Relaxed structures from a DFT study of an adlayer of CuCp on Cu(111)

They can include metastable forms and reference structures, such as a clean host or a free molecule. Learned potentials proposed many of the starting structures, and made any amorphous part.

A slab (C15Cu67H15), relaxed in rev-vdW-DF2 with the first 32 atoms held:
97
Lattice="10.2041 0 0 -5.102 8.837 0 0 0 25" pbc="T T F"
Cu 1.276 0.736 6
Cu 3.826 0.736 6
Cu 6.378 0.736 6
Cu 8.929 0.736 6
Cu 0 2.946 6
Cu 2.551 2.946 6
Cu 5.102 2.946 6
Cu 7.653 2.946 6
Cu -1.276 5.155 6
Cu 1.275 5.155 6
Cu 3.826 5.155 6
Cu 6.378 5.155 6
Cu -2.551 7.364 6
Cu 0 7.364 6
Cu 2.551 7.364 6
Cu 5.102 7.364 6
Cu 0 0 8.083
Cu 2.551 0 8.083
Cu 5.102 0 8.083
Cu 7.653 0 8.083
Cu -1.276 2.209 8.083
Cu 1.275 2.209 8.083
Cu 3.826 2.209 8.083
Cu 6.378 2.209 8.083
Cu -2.551 4.418 8.083
Cu 0 4.418 8.083
Cu 2.551 4.418 8.083
Cu 5.102 4.418 8.083
Cu -3.827 6.628 8.083
Cu -1.276 6.628 8.083
Cu 1.276 6.628 8.083
Cu 3.826 6.628 8.083
Cu -0.032 1.463 10.113
Cu 1.248 3.707 10.12
Cu 3.788 3.706 10.149
Cu -0.027 5.898 10.115
Cu 2.518 5.911 10.149
Cu 5.075 5.895 10.14
Cu 1.275 8.12 10.114
Cu 2.531 1.509 10.186
Cu 5.058 1.482 10.162
Cu 7.637 1.508 10.175
Cu -1.326 3.71 10.173
Cu 6.367 3.691 10.167
Cu -2.563 5.933 10.199
Cu -3.846 8.099 10.161
Cu -1.34 8.146 10.172
Cu 3.786 8.121 10.179
Cu -0.037 2.898 12.087
Cu -0.017 7.433 12.059
Cu 1.242 0.737 12.158
Cu 6.343 0.749 12.16
Cu 5.06 2.982 12.172
Cu 1.217 5.185 12.203
Cu 3.811 5.171 12.211
Cu 6.356 5.171 12.196
Cu 5.053 7.359 12.179
Cu 8.894 0.742 12.255
Cu 3.807 0.791 12.331
Cu 2.476 3.022 12.262
Cu 7.618 2.967 12.347
Cu -1.28 5.167 12.281
Cu 2.496 7.353 12.292
Cu -2.573 7.372 12.371
Cu 0.127 6.347 14.149
Cu 0.532 3.898 14.177
H 1.406 0.203 14.325
Cu 2.493 5.559 14.274
H 8.832 0.466 14.516
H 6.685 2.085 14.5
C -2.68 8.673 14.503
H 3.588 1.765 14.588
C 3.589 0.674 14.653
C 8.851 1.541 14.724
C 7.704 2.399 14.735
H 4.931 7.057 15.016
C -2.37 7.391 15.001
H 5.067 4.351 15.094
H -3.07 6.569 15.126
C -0.515 8.739 15.286
C -0.283 2.231 15.371
C 8.055 3.598 15.39
C 4.187 6.393 15.448
C 4.259 4.962 15.491
C -1.019 7.42 15.494
H 5.562 0.266 15.607
H 7.386 4.429 15.6
H 0.639 1.765 15.719
C -0.791 3.506 15.801
C 2.99 6.796 16.102
C 3.105 4.486 16.173
H -0.641 6.728 16.256
H 2.661 7.821 16.258
H 2.882 3.446 16.405
H -0.319 4.155 16.538
C 2.318 5.619 16.544
H 1.401 5.594 17.127

A slab (C15Cu67H15), relaxed in rev-vdW-DF2 with the first 32 atoms held:
97
Lattice="10.2041 0 0 -5.102 8.837 0 0 0 25" pbc="T T F"
Cu 1.276 0.736 6
Cu 3.826 0.736 6
Cu 6.378 0.736 6
Cu 8.929 0.736 6
Cu 0 2.946 6
Cu 2.551 2.946 6
Cu 5.102 2.946 6
Cu 7.653 2.946 6
Cu -1.276 5.155 6
Cu 1.275 5.155 6
Cu 3.826 5.155 6
Cu 6.378 5.155 6
Cu -2.551 7.364 6
Cu 0 7.364 6
Cu 2.551 7.364 6
Cu 5.102 7.364 6
Cu 0 0 8.083
Cu 2.551 0 8.083
Cu 5.102 0 8.083
Cu 7.653 0 8.083
Cu -1.276 2.209 8.083
Cu 1.275 2.209 8.083
Cu 3.826 2.209 8.083
Cu 6.378 2.209 8.083
Cu -2.551 4.418 8.083
Cu 0 4.418 8.083
Cu 2.551 4.418 8.083
Cu 5.102 4.418 8.083
Cu -3.827 6.628 8.083
Cu -1.276 6.628 8.083
Cu 1.276 6.628 8.083
Cu 3.826 6.628 8.083
Cu -0.046 1.454 10.122
Cu 1.255 3.705 10.111
Cu 3.784 3.702 10.146
Cu -0.029 5.896 10.133
Cu 2.515 5.903 10.143
Cu 5.066 5.892 10.144
Cu -1.332 8.127 10.145
Cu 1.263 8.124 10.134
Cu 2.52 1.505 10.175
Cu 5.069 1.483 10.157
Cu 7.645 1.505 10.191
Cu -1.33 3.7 10.169
Cu 6.369 3.687 10.18
Cu -2.567 5.925 10.189
Cu -3.847 8.098 10.159
Cu 3.779 8.117 10.184
Cu -0.02 2.895 12.064
Cu -0.05 7.431 12.104
Cu 1.23 0.741 12.167
Cu 3.783 0.76 12.239
Cu 6.344 0.76 12.17
Cu 5.04 2.978 12.178
Cu 1.214 5.154 12.204
Cu 3.8 5.177 12.22
Cu 6.343 5.175 12.198
Cu 5.06 7.354 12.181
Cu 8.907 0.704 12.317
Cu 2.493 2.979 12.283
Cu -1.297 5.176 12.259
Cu 2.471 7.33 12.253
Cu -2.591 7.378 12.338
Cu 7.625 2.976 12.381
Cu 0.045 4.037 14.129
Cu 0.603 6.451 14.192
H 6.447 1.251 14.306
Cu 2.465 4.674 14.267
H 3.762 0.955 14.5
C 7.457 1.641 14.476
H -3.485 8.174 14.547
H 3.554 8.57 14.619
C 8.633 0.823 14.68
C -1.322 8.723 14.741
C -2.465 7.873 14.797
C 7.742 2.945 14.933
H 4.893 3.162 15.02
H 7.028 3.757 15.04
H 5.014 5.869 15.15
C -0.595 1.627 15.296
C -1.117 2.949 15.446
C 4.137 3.816 15.449
C -0.234 8.046 15.385
C 4.205 5.246 15.526
C -2.104 6.688 15.473
H 0.383 1.288 15.636
H -2.771 5.861 15.709
H 0.678 8.531 15.734
C -0.741 6.785 15.858
C 2.935 3.394 16.081
H 2.609 2.364 16.209
H -0.77 3.665 16.201
C 3.04 5.702 16.201
C 2.253 4.556 16.539
H 2.811 6.735 16.456
H -0.251 6.147 16.591
H 1.329 4.563 17.111

A slab (C20Cu68H20), relaxed in rev-vdW-DF2 with the first 32 atoms held:
108
Lattice="10.2041 0 0 -5.102 8.837 0 0 0 25" pbc="T T F"
Cu 1.276 0.736 6
Cu 3.826 0.736 6
Cu 6.378 0.736 6
Cu 8.929 0.736 6
Cu 0 2.946 6
Cu 2.551 2.946 6
Cu 5.102 2.946 6
Cu 7.653 2.946 6
Cu -1.276 5.155 6
Cu 1.275 5.155 6
Cu 3.826 5.155 6
Cu 6.378 5.155 6
Cu -2.551 7.364 6
Cu 0 7.364 6
Cu 2.551 7.364 6
Cu 5.102 7.364 6
Cu 0 0 8.083
Cu 2.551 0 8.083
Cu 5.102 0 8.083
Cu 7.653 0 8.083
Cu -1.276 2.209 8.083
Cu 1.275 2.209 8.083
Cu 3.826 2.209 8.083
Cu 6.378 2.209 8.083
Cu -2.551 4.418 8.083
Cu 0 4.418 8.083
Cu 2.551 4.418 8.083
Cu 5.102 4.418 8.083
Cu -3.827 6.628 8.083
Cu -1.276 6.628 8.083
Cu 1.276 6.628 8.083
Cu 3.826 6.628 8.083
Cu 5.071 1.505 10.146
Cu 3.811 3.705 10.148
Cu 2.525 5.901 10.122
Cu 1.238 8.12 10.135
Cu 3.808 8.119 10.138
Cu -0.011 1.498 10.165
Cu 2.51 1.488 10.163
Cu 7.637 1.496 10.152
Cu -1.289 3.692 10.171
Cu 1.24 3.692 10.178
Cu 6.343 3.712 10.159
Cu -2.585 5.901 10.156
Cu -0.028 5.896 10.169
Cu 5.087 5.893 10.157
Cu -3.853 8.117 10.171
Cu -1.317 8.113 10.152
Cu 1.284 0.736 12.25
Cu 8.9 0.73 12.176
Cu 3.811 0.757 12.191
Cu 6.327 0.762 12.192
Cu 2.564 2.973 12.195
Cu 7.591 2.973 12.19
Cu -1.312 5.18 12.232
Cu 1.255 5.19 12.233
Cu 3.791 5.164 12.22
Cu -2.577 7.364 12.24
Cu -0.041 7.391 12.207
Cu 2.472 7.402 12.168
Cu 5.06 7.352 12.193
Cu -0.022 2.985 12.287
Cu 5.071 2.973 12.266
Cu 6.338 5.185 12.341
H 9.015 0.877 14.101
C -0.228 1.428 14.093
Cu 3.648 6.675 14.115
Cu 2.53 4.411 14.242
Cu 6.558 3.632 14.304
Cu -2.461 5.886 14.283
C 1.014 0.799 14.482
C -0.159 2.799 14.479
H -3.918 8.562 14.497
H -1.025 3.446 14.574
H 6.754 0.962 14.661
H 0.319 6.306 14.85
H -1.139 8.556 14.933
C 1.785 1.758 15.167
C 1.085 2.994 15.163
H 4.566 2.381 15.319
C -0.65 6.406 15.332
C 6.733 1.758 15.41
C -1.428 7.608 15.386
H 2.732 1.562 15.667
C 5.539 2.495 15.794
H 5.378 5.703 15.759
H 1.211 3.782 15.905
C 4.355 6.018 15.936
C -1.327 5.42 16.108
C 3.895 7.351 16.146
H 4.514 8.246 16.131
C 3.252 5.125 16.211
C -2.564 7.361 16.204
H -0.993 4.415 16.345
H 8.678 1.487 16.495
C 7.682 1.921 16.459
H 3.393 4.073 16.466
H -3.326 8.079 16.49
C -2.507 6.019 16.64
C 2.538 7.28 16.601
C 2.168 5.939 16.677
H 1.912 8.135 16.847
H 1.205 5.582 17.033
C 5.8 3.078 17.06
H 6.993 5.527 17.304
C 7.106 2.719 17.456
H 5.117 3.695 17.639
H 7.593 3.029 18.38

A slab (C20Cu68H20), relaxed in rev-vdW-DF2 with the first 32 atoms held:
108
Lattice="10.2041 0 0 -5.102 8.837 0 0 0 25" pbc="T T F"
Cu 1.276 0.736 6
Cu 3.826 0.736 6
Cu 6.378 0.736 6
Cu 8.929 0.736 6
Cu 0 2.946 6
Cu 2.551 2.946 6
Cu 5.102 2.946 6
Cu 7.653 2.946 6
Cu -1.276 5.155 6
Cu 1.275 5.155 6
Cu 3.826 5.155 6
Cu 6.378 5.155 6
Cu -2.551 7.364 6
Cu 0 7.364 6
Cu 2.551 7.364 6
Cu 5.102 7.364 6
Cu 0 0 8.083
Cu 2.551 0 8.083
Cu 5.102 0 8.083
Cu 7.653 0 8.083
Cu -1.276 2.209 8.083
Cu 1.275 2.209 8.083
Cu 3.826 2.209 8.083
Cu 6.378 2.209 8.083
Cu -2.551 4.418 8.083
Cu 0 4.418 8.083
Cu 2.551 4.418 8.083
Cu 5.102 4.418 8.083
Cu -3.827 6.628 8.083
Cu -1.276 6.628 8.083
Cu 1.276 6.628 8.083
Cu 3.826 6.628 8.083
Cu -0.027 1.492 10.146
Cu 2.525 1.507 10.15
Cu 5.078 1.5 10.135
Cu 7.623 1.492 10.139
Cu 6.349 3.706 10.13
Cu -2.571 5.905 10.149
Cu -0.03 5.904 10.136
Cu -1.305 8.104 10.139
Cu 1.227 8.112 10.129
Cu 3.816 8.106 10.141
Cu -1.294 3.712 10.165
Cu 1.258 3.695 10.189
Cu 3.766 3.715 10.236
Cu 2.54 5.906 10.156
Cu 5.07 5.907 10.189
Cu -3.857 8.123 10.194
Cu 3.832 0.741 12.144
Cu 2.489 7.429 12.133
Cu 1.252 0.802 12.195
Cu 6.338 0.752 12.201
Cu 8.874 0.754 12.172
Cu 7.621 2.938 12.204
Cu -0.046 2.962 12.22
Cu 5.086 2.961 12.183
Cu 6.381 5.148 12.194
Cu 1.265 5.195 12.198
Cu -2.558 7.382 12.225
Cu -0.047 7.4 12.241
Cu -1.302 5.177 12.271
Cu 5.05 7.394 12.26
Cu 2.527 2.951 12.389
Cu 3.785 5.205 12.359
H 1.295 0.67 14.096
C 1.495 1.753 14.249
Cu 0.047 4.436 14.237
Cu 1.291 6.726 14.173
Cu 7.607 4.319 14.272
Cu -1.262 6.597 14.33
H 6.014 7.153 14.278
C 4.931 7.112 14.443
H 3.726 1.638 14.526
H 4.651 4.896 14.598
C 4.21 5.889 14.629
H 5.453 3.092 14.657
H 7.492 1.393 14.758
C 2.788 2.144 14.756
H 9.549 0.372 15.04
C 0.508 2.527 15.004
C 4.149 8.169 14.978
H -0.541 2.254 15.119
C 3.007 6.214 15.331
C 6.274 3.183 15.376
C 7.247 2.114 15.538
C 2.976 7.625 15.536
H -2.625 8.754 15.689
C 2.613 3.091 15.765
H 2.403 5.47 15.842
C 1.224 3.325 15.935
C -1.972 7.918 15.907
H 5.15 0.054 15.994
C -0.56 7.991 16.092
H 2.262 8.188 16.135
C -2.391 6.593 16.221
H -3.416 6.244 16.271
H 3.415 3.525 16.357
C -0.108 6.708 16.52
C -1.239 5.839 16.592
C 6.123 3.792 16.677
H 0.776 3.892 16.751
C 7.697 2.132 16.855
H 5.435 4.598 16.925
H 0.887 6.473 16.885
H -1.266 4.819 16.97
H 8.456 1.479 17.288
C 6.998 3.164 17.555
H 7.136 3.42 18.605

A slab (C20Cu68H20), relaxed in rev-vdW-DF2 with the first 32 atoms held:
108
Lattice="10.2041 0 0 -5.102 8.837 0 0 0 25" pbc="T T F"
Cu 1.276 0.736 6
Cu 3.826 0.736 6
Cu 6.378 0.736 6
Cu 8.929 0.736 6
Cu 0 2.946 6
Cu 2.551 2.946 6
Cu 5.102 2.946 6
Cu 7.653 2.946 6
Cu -1.276 5.155 6
Cu 1.275 5.155 6
Cu 3.826 5.155 6
Cu 6.378 5.155 6
Cu -2.551 7.364 6
Cu 0 7.364 6
Cu 2.551 7.364 6
Cu 5.102 7.364 6
Cu 0 0 8.083
Cu 2.551 0 8.083
Cu 5.102 0 8.083
Cu 7.653 0 8.083
Cu -1.276 2.209 8.083
Cu 1.275 2.209 8.083
Cu 3.826 2.209 8.083
Cu 6.378 2.209 8.083
Cu -2.551 4.418 8.083
Cu 0 4.418 8.083
Cu 2.551 4.418 8.083
Cu 5.102 4.418 8.083
Cu -3.827 6.628 8.083
Cu -1.276 6.628 8.083
Cu 1.276 6.628 8.083
Cu 3.826 6.628 8.083
Cu -0.034 1.504 10.133
Cu 2.534 1.496 10.137
Cu 7.612 1.498 10.141
Cu 3.796 3.698 10.147
Cu 6.354 3.704 10.148
Cu 5.074 5.898 10.145
Cu -3.846 8.109 10.13
Cu 3.775 8.11 10.133
Cu 5.078 1.483 10.159
Cu -1.3 3.716 10.172
Cu 1.242 3.713 10.161
Cu -2.572 5.909 10.159
Cu -0.033 5.911 10.153
Cu 2.509 5.93 10.197
Cu -1.293 8.107 10.153
Cu 1.257 8.106 10.225
Cu 1.246 0.757 12.13
Cu 8.882 0.777 12.13
Cu 5.071 7.387 12.13
Cu 3.792 0.764 12.209
Cu 6.337 0.774 12.249
Cu -0.03 2.945 12.23
Cu 2.517 2.958 12.209
Cu 5.062 2.963 12.218
Cu 7.625 2.97 12.231
Cu 1.222 5.154 12.241
Cu 3.795 5.151 12.19
Cu 6.337 5.18 12.248
Cu -2.608 7.408 12.23
Cu -1.35 5.191 12.266
Cu -0.059 7.404 12.271
Cu 2.574 7.411 12.394
Cu 6.341 3.66 14.198
H 4.635 7.819 14.172
Cu -0.208 4.353 14.275
Cu 1.057 6.509 14.272
Cu -1.394 6.64 14.307
H -0.107 1.635 14.358
C 3.589 7.663 14.471
H 1.629 -0.001 14.698
H 3.623 5.436 14.81
H 2.479 2.143 14.914
H 8.081 0.919 15.032
C 0.252 2.437 15.008
C 3.144 6.391 15.004
H 4.036 3.524 15.101
H 5.723 1.433 15.238
H 5.954 6.281 15.179
C -2.89 8.073 15.206
C 2.856 8.685 15.169
C 1.624 2.582 15.426
C -3.312 6.735 15.478
C 4.924 3.493 15.731
C -1.63 8.277 15.838
H 4.032 0.371 15.861
C 5.789 2.33 15.853
C -0.566 3.11 15.99
C 2.177 6.654 16.012
H -1.648 3.031 16.073
C 1.995 8.072 16.079
C -2.314 6.113 16.272
C -1.272 7.063 16.492
C 1.643 3.31 16.615
H -2.368 5.11 16.68
H 1.759 5.91 16.685
H 1.311 8.583 16.752
C 5.12 4.286 16.899
C 0.307 3.644 16.962
C 6.479 2.45 17.081
H 4.622 5.228 17.12
H -0.39 6.9 17.103
H 2.536 3.575 17.18
H 7.212 1.75 17.479
C 6.06 3.641 17.714
H -0.003 4.198 17.848
H 6.424 4.008 18.673

A slab (C20Cu68H20), relaxed in rev-vdW-DF2 with the first 32 atoms held:
108
Lattice="10.2041 0 0 -5.102 8.837 0 0 0 25" pbc="T T F"
Cu 1.276 0.736 6
Cu 3.826 0.736 6
Cu 6.378 0.736 6
Cu 8.929 0.736 6
Cu 0 2.946 6
Cu 2.551 2.946 6
Cu 5.102 2.946 6
Cu 7.653 2.946 6
Cu -1.276 5.155 6
Cu 1.275 5.155 6
Cu 3.826 5.155 6
Cu 6.378 5.155 6
Cu -2.551 7.364 6
Cu 0 7.364 6
Cu 2.551 7.364 6
Cu 5.102 7.364 6
Cu 0 0 8.083
Cu 2.551 0 8.083
Cu 5.102 0 8.083
Cu 7.653 0 8.083
Cu -1.276 2.209 8.083
Cu 1.275 2.209 8.083
Cu 3.826 2.209 8.083
Cu 6.378 2.209 8.083
Cu -2.551 4.418 8.083
Cu 0 4.418 8.083
Cu 2.551 4.418 8.083
Cu 5.102 4.418 8.083
Cu -3.827 6.628 8.083
Cu -1.276 6.628 8.083
Cu 1.276 6.628 8.083
Cu 3.826 6.628 8.083
Cu 2.518 1.493 10.141
Cu 5.088 1.474 10.139
Cu -1.29 3.692 10.149
Cu 1.246 3.696 10.15
Cu 3.785 3.708 10.149
Cu 5.065 5.912 10.145
Cu -1.293 8.109 10.149
Cu 3.791 8.115 10.136
Cu -0.038 1.484 10.174
Cu 7.632 1.48 10.165
Cu 6.361 3.707 10.153
Cu -2.585 5.904 10.16
Cu -0.02 5.901 10.162
Cu 2.504 5.901 10.172
Cu -3.858 8.132 10.153
Cu 1.258 8.105 10.168
Cu 5.072 2.955 12.131
Cu 1.264 0.774 12.249
Cu 3.791 0.75 12.186
Cu 6.333 0.752 12.242
Cu -0.035 2.926 12.25
Cu 2.538 2.964 12.224
Cu 7.644 2.969 12.198
Cu -1.339 5.185 12.216
Cu 3.783 5.156 12.221
Cu 6.314 5.194 12.228
Cu 2.521 7.333 12.248
Cu -2.573 7.4 12.188
Cu -0.029 7.376 12.226
Cu 5.103 7.428 12.181
Cu 8.914 0.737 12.253
Cu 1.232 5.145 12.274
Cu -0.167 4.367 14.183
Cu 4.008 6.697 14.193
Cu 2.558 8.756 14.201
Cu 1.359 2.381 14.308
H 6.34 4.546 14.255
H 5.295 1.93 14.51
H 3.364 0.809 14.658
H 7.855 2.795 14.76
C 5.646 5.19 14.806
C 6.101 1.399 15.014
H 3.825 3.875 15.023
H -1.188 6.934 15.121
C 7.442 1.879 15.174
H 1.456 6.413 15.213
H 0.837 0.122 15.259
C 4.347 4.794 15.274
H -3.301 6.986 15.28
C 5.984 6.429 15.424
C 2.781 1.253 15.47
C -0.733 6.022 15.501
C 0.669 5.752 15.558
C 5.968 0.208 15.777
C 1.45 0.811 15.837
H -0.044 8.475 15.914
C 8.131 0.974 16.023
C 0.841 4.457 16.142
C -1.42 4.91 16.073
H -2.492 4.822 16.218
C 3.918 5.775 16.204
H 9.166 1.061 16.322
C 4.925 6.784 16.286
H 1.777 3.972 16.416
C 2.113 8.779 16.395
C -0.458 3.959 16.468
C 3.339 1.897 16.622
H 4.335 2.323 16.699
H 3.011 5.738 16.797
H 4.905 7.654 16.936
H -0.66 3.021 16.97
H 2.319 7.955 17.072
C 1.24 1.19 17.181
C 2.397 1.851 17.651
H 0.353 0.996 17.783
H 2.526 2.266 18.65
